Relaxed structures: P-4m2 HgCdTe2(112) [zincblende (110)] on Fd-3m Si(110)

1 cell of HgCdTe2(112) on 3 of Si(110), with [1-10] along [1-1-2]; the film is strained by +2.1% and +1.8% in the plane and −1.7% along its normal. The learned potential PET-MAD placed the film on the substrate, for up to three pairs of terminations. DFT then relaxed up to 6 Å on each side of the interface, with the rest of the substrate held and the rest of the film rigid, and the same atoms of each slab alone.

The interface (10 Cd, 6 H, 10 Hg, 72 Si and 20 Te atoms), relaxed in r2SCAN+rVV10:
118
Lattice="3.8403 5.431 0 -7.6806 5.431 0 0 0 60.48" pbc="T T F"
H 0.008 2.223 7.72
H -5.749 4.58 7.72
H -1.909 4.58 7.72
H 1.932 4.58 7.72
H -3.832 7.654 7.72
H 0.008 7.654 7.72
Si 0.008 1.355 8.937
Si -5.753 5.451 8.936
Si -1.913 5.451 8.936
Si 1.927 5.451 8.936
Si -3.832 6.786 8.937
Si 0.008 6.786 8.937
Si -3.835 2.723 10.836
Si 0.006 2.723 10.836
Si -5.754 4.077 10.835
Si -1.914 4.077 10.835
Si 1.927 4.077 10.835
Si -3.835 8.154 10.836
Si 0.004 1.359 12.749
Si -3.836 6.79 12.749
Si 0.004 6.79 12.749
Si -5.758 5.435 12.75
Si -1.918 5.435 12.75
Si 1.922 5.435 12.75
Si -3.84 2.716 14.663
Si 0 2.716 14.663
Si -5.76 4.073 14.663
Si -1.92 4.073 14.663
Si 1.92 4.073 14.663
Si -3.84 8.146 14.663
Si 0 1.358 16.583
Si -5.76 5.431 16.583
Si -1.92 5.431 16.583
Si 1.92 5.431 16.583
Si -3.84 6.789 16.583
Si 0 6.789 16.583
Si -3.84 2.716 18.504
Si 0 2.716 18.504
Si -5.76 4.073 18.504
Si -1.92 4.073 18.504
Si 1.92 4.073 18.504
Si -3.84 8.146 18.504
Si 0 1.358 20.424
Si -5.76 5.431 20.424
Si -1.92 5.431 20.424
Si 1.92 5.431 20.424
Si -3.84 6.789 20.424
Si 0 6.789 20.424
Si -3.84 2.716 22.344
Si 0 2.716 22.344
Si -5.76 4.073 22.344
Si -1.92 4.073 22.344
Si 1.92 4.073 22.344
Si -3.84 8.146 22.344
Si 0 1.358 24.264
Si -5.76 5.431 24.264
Si -1.92 5.431 24.264
Si 1.92 5.431 24.264
Si -3.84 6.789 24.264
Si 0 6.789 24.264
Si -0.012 2.732 26.161
Si -1.934 4.088 26.233
Si 1.913 4.076 26.187
Si -3.828 8.144 26.192
Si -0.003 8.133 26.195
Si -1.902 9.489 26.156
Si -0.003 1.292 28.003
Si -5.715 5.457 28.029
Si 1.867 5.435 28.101
Si -3.813 6.822 28.145
Si -1.894 5.395 28.236
Si -0.041 6.845 28.163
Si 0.177 2.574 29.924
Si -5.796 4.185 29.978
Si -3.904 8.352 29.96
Si -1.894 3.794 30.09
Si 1.835 4.213 30.105
Si -0.066 8.065 30.221
Te -6.673 6.131 31.622
Cd 0.805 6.012 31.669
Hg -3.411 6.899 31.835
Te -1.805 4.753 32.497
Te -2.235 8.599 34.258
Te 1.659 6.083 34.418
Cd -3.271 3.236 34.506
Hg -7.106 5.686 34.753
Cd -3.182 7.433 36.641
Te -6.036 7.453 36.645
Te -2.235 4.744 36.655
Hg 0.619 4.69 36.658
Hg -3.21 3.325 38.929
Cd -7.012 6.068 38.912
Te 1.656 6.088 38.916
Te -2.224 8.809 38.926
Te -2.174 4.722 41.187
Cd 0.68 4.702 41.183
Te -6.054 7.444 41.197
Hg -3.199 7.39 41.2
Cd -3.15 3.337 43.454
Hg -7.029 6.025 43.471
Te 1.638 6.078 43.467
Te -2.163 8.788 43.458
Te -2.192 4.713 45.738
Hg 0.663 4.659 45.741
Te -5.992 7.422 45.729
Cd -3.139 7.402 45.725
Hg -3.167 3.294 48.012
Cd -6.968 6.037 47.996
Te 1.7 6.057 48
Te -2.181 8.778 48.009
Te -2.13 4.758 50.245
Cd 0.725 4.707 50.323
Te -5.983 7.448 50.257
Hg -3.104 7.467 50.392
Cd -3.392 2.95 51.939
Hg -7.279 5.677 51.98
Te 1.567 5.943 52.716
Te -2.219 8.703 52.751

The strained slab of P-4m2 HgCdTe2(112) [zincblende (110)] alone (10 Cd, 10 Hg and 20 Te atoms), relaxed in r2SCAN+rVV10:
40
Lattice="3.8403 5.431 0 -7.6806 5.431 0 0 0 34.56" pbc="T T F"
Te -2.288 4.588 6.903
Te -6.14 7.349 6.874
Cd 0.364 4.309 7.701
Hg -3.495 6.971 7.659
Hg -7.009 6.088 9.223
Cd -3.203 3.348 9.261
Te -2.219 8.807 9.35
Te 1.638 6.106 9.386
Hg 0.584 4.648 11.609
Te -2.27 4.702 11.606
Te -6.07 7.411 11.597
Cd -3.217 7.391 11.592
Hg -3.245 3.283 13.88
Cd -7.046 6.026 13.863
Te 1.621 6.046 13.867
Te -2.259 8.767 13.877
Te -2.208 4.68 16.138
Cd 0.645 4.66 16.134
Te -6.089 7.402 16.148
Hg -3.234 7.348 16.151
Cd -3.184 3.295 18.405
Hg -7.064 5.983 18.422
Te 1.603 6.036 18.419
Te -2.197 8.746 18.409
Hg 0.628 4.617 20.693
Te -2.226 4.671 20.69
Te -6.027 7.38 20.68
Cd -3.174 7.36 20.676
Cd -7.003 5.995 22.947
Hg -3.201 3.252 22.964
Te 1.665 6.015 22.951
Te -2.215 8.736 22.961
Te -2.164 4.716 25.196
Te -6.017 7.406 25.208
Cd 0.69 4.665 25.274
Hg -3.139 7.426 25.343
Cd -3.427 2.908 26.89
Hg -7.314 5.635 26.931
Te 1.532 5.902 27.668
Te -2.254 8.661 27.702
